Relaxed structures: Cu2CdIn2Se5

In Cu2CdIn2Se5, every Cd atom was replaced by Mg, Zn or Hg. Each began in the structure of Cu2CdIn2Se5, and the atoms and the lattice relaxed within its symmetry.

Cu2CdIn2Se5 (Cm), relaxed in GAM (VASP):
{"group": "Cm", "cell": {"a": 22.35, "b": 4.298, "c": 6.066, "beta": 105.68}, "sites": [["Cd", "2a", 0.0996, 0.5, 0.5835], ["Cu", "2a", 0.0003, 0, 0.0023], ["Cu", "2a", 0.3088, 0.5, 0.7969], ["In", "2a", 0.2064, 0, 0.18], ["In", "2a", 0.4049, 0, 0.3886], ["Se", "2a", 0.0008, 0.5, 0.2127], ["Se", "2a", 0.0993, 0, 0.86], ["Se", "2a", 0.2108, 0.5, 0.4549], ["Se", "2a", 0.3051, 0, 0.0154], ["Se", "2a", 0.4049, 0.5, 0.657]]}

Cu2CdIn2Se5 (Cm), relaxed in r2SCAN+SOC (our DFT code):
{"group": "Cm", "cell": {"a": 21.644, "b": 4.161, "c": 5.856, "beta": 105.63}, "sites": [["Cd", "2a", 0.0994, 0.5, 0.5814], ["Cu", "2a", 0.0003, 0, 0.9979], ["Cu", "2a", 0.3087, 0.5, 0.7988], ["In", "2a", 0.2063, 0, 0.1811], ["In", "2a", 0.4051, 0, 0.3892], ["Se", "2a", 0.0014, 0.5, 0.206], ["Se", "2a", 0.0974, 0, 0.8596], ["Se", "2a", 0.212, 0.5, 0.4643], ["Se", "2a", 0.3054, 0, 0.009], ["Se", "2a", 0.4048, 0.5, 0.6639]]}

Cu2CdIn2Se5 (Cm), relaxed in LDA (CP2K):
{"group": "Cm", "cell": {"a": 21.343, "b": 4.103, "c": 5.785, "beta": 105.68}, "sites": [["Cd", "2a", 0.3997, 0, 0.4185], ["Cu", "2a", 0.1913, 0, 0.2007], ["Cu", "2a", 0.4998, 0.5, 0.0015], ["In", "2a", 0.0949, 0.5, 0.6106], ["In", "2a", 0.2942, 0.5, 0.8201], ["Se", "2a", 0.095, 0, 0.3316], ["Se", "2a", 0.1946, 0.5, 0.9947], ["Se", "2a", 0.2873, 0, 0.5321], ["Se", "2a", 0.4042, 0.5, 0.1431], ["Se", "2a", 0.498, 0, 0.7958]]}

Cu2MgIn2Se5 (Cm), relaxed in PBEsol (our DFT code):
{"group": "Cm", "cell": {"a": 21.387, "b": 4.124, "c": 5.769, "beta": 105.57}, "sites": [["Cu", "2a", 0.1925, 0, 0.2024], ["Cu", "2a", 0.4976, 0.5, 0.0004], ["In", "2a", 0.0941, 0.5, 0.6084], ["In", "2a", 0.2948, 0.5, 0.8205], ["Mg", "2a", 0.4007, 0, 0.4172], ["Se", "2a", 0.095, 0, 0.3283], ["Se", "2a", 0.1947, 0.5, 0.9935], ["Se", "2a", 0.2902, 0, 0.5321], ["Se", "2a", 0.4032, 0.5, 0.1554], ["Se", "2a", 0.4963, 0, 0.7906]]}

Cu2MgIn2Se5 (Cm), relaxed in LDA (CP2K):
{"group": "Cm", "cell": {"a": 21.265, "b": 4.098, "c": 5.746, "beta": 105.6}, "sites": [["Cu", "2a", 0.1921, 0, 0.201], ["Cu", "2a", 0.498, 0.5, 0.0009], ["In", "2a", 0.0943, 0.5, 0.6081], ["In", "2a", 0.2947, 0.5, 0.8205], ["Mg", "2a", 0.4008, 0, 0.4189], ["Se", "2a", 0.0949, 0, 0.3283], ["Se", "2a", 0.1945, 0.5, 0.993], ["Se", "2a", 0.2896, 0, 0.5317], ["Se", "2a", 0.4034, 0.5, 0.1545], ["Se", "2a", 0.4967, 0, 0.7919]]}

Cu2ZnIn2Se5 (Cm), relaxed in LDA (CP2K):
{"group": "Cm", "cell": {"a": 20.991, "b": 4.048, "c": 5.693, "beta": 105.7}, "sites": [["Cu", "2a", 0.1949, 0, 0.2051], ["Cu", "2a", 0.4948, 0.5, 0.0003], ["In", "2a", 0.0919, 0.5, 0.6054], ["In", "2a", 0.2977, 0.5, 0.822], ["Se", "2a", 0.0949, 0, 0.3226], ["Se", "2a", 0.1948, 0.5, 0.9878], ["Se", "2a", 0.2947, 0, 0.5293], ["Se", "2a", 0.404, 0.5, 0.1792], ["Se", "2a", 0.4909, 0, 0.7799], ["Zn", "2a", 0.4004, 0, 0.4173]]}

Cu2HgIn2Se5 (Cm), relaxed in GAM (VASP):
{"group": "Cm", "cell": {"a": 22.41, "b": 4.302, "c": 6.087, "beta": 105.72}, "sites": [["Cu", "2a", 0.1912, 0, 0.2054], ["Cu", "2a", 0.4996, 0.5, 0.9996], ["Hg", "2a", 0.4023, 0, 0.4178], ["In", "2a", 0.0955, 0.5, 0.6131], ["In", "2a", 0.2926, 0.5, 0.8164], ["Se", "2a", 0.0002, 0.5, 0.7926], ["Se", "2a", 0.0948, 0, 0.3442], ["Se", "2a", 0.1946, 0.5, 0.9853], ["Se", "2a", 0.2878, 0, 0.5432], ["Se", "2a", 0.4005, 0.5, 0.1312]]}

Cu2HgIn2Se5 (Cm), relaxed in r2SCAN+SOC (our DFT code):
{"group": "Cm", "cell": {"a": 21.648, "b": 4.16, "c": 5.869, "beta": 105.58}, "sites": [["Cu", "2a", 0.1911, 0, 0.2018], ["Cu", "2a", 0.4997, 0.5, 0.0039], ["Hg", "2a", 0.4021, 0, 0.4208], ["In", "2a", 0.095, 0.5, 0.6119], ["In", "2a", 0.2933, 0.5, 0.8158], ["Se", "2a", 0.0949, 0, 0.3367], ["Se", "2a", 0.1944, 0.5, 0.9908], ["Se", "2a", 0.2871, 0, 0.5335], ["Se", "2a", 0.4024, 0.5, 0.1356], ["Se", "2a", 0.499, 0, 0.7981]]}

Cu2HgIn2Se5 (Cm), relaxed in LDA (CP2K):
{"group": "Cm", "cell": {"a": 21.359, "b": 4.106, "c": 5.798, "beta": 105.65}, "sites": [["Cu", "2a", 0.0001, 0, 0.0028], ["Cu", "2a", 0.191, 0, 0.2004], ["Hg", "2a", 0.4003, 0, 0.4202], ["In", "2a", 0.0951, 0.5, 0.6117], ["In", "2a", 0.294, 0.5, 0.818], ["Se", "2a", 0.0949, 0, 0.3328], ["Se", "2a", 0.1946, 0.5, 0.9948], ["Se", "2a", 0.2864, 0, 0.5308], ["Se", "2a", 0.4042, 0.5, 0.1382], ["Se", "2a", 0.4985, 0, 0.7991]]}

Cu2ZnIn2Se5 (Cm), held on the lattice of Cu2CdIn2Se5, relaxed in LDA (CP2K):
{"group": "Cm", "cell": {"a": 21.343, "b": 4.103, "c": 5.785, "beta": 105.68}, "sites": [["Cu", "2a", 0.1946, 0, 0.2054], ["Cu", "2a", 0.4949, 0.5, 0.0005], ["In", "2a", 0.0922, 0.5, 0.6057], ["In", "2a", 0.2975, 0.5, 0.8221], ["Se", "2a", 0.0948, 0, 0.3233], ["Se", "2a", 0.1949, 0.5, 0.9876], ["Se", "2a", 0.2947, 0, 0.5305], ["Se", "2a", 0.4036, 0.5, 0.1773], ["Se", "2a", 0.4912, 0, 0.7785], ["Zn", "2a", 0.4006, 0, 0.4179]]}
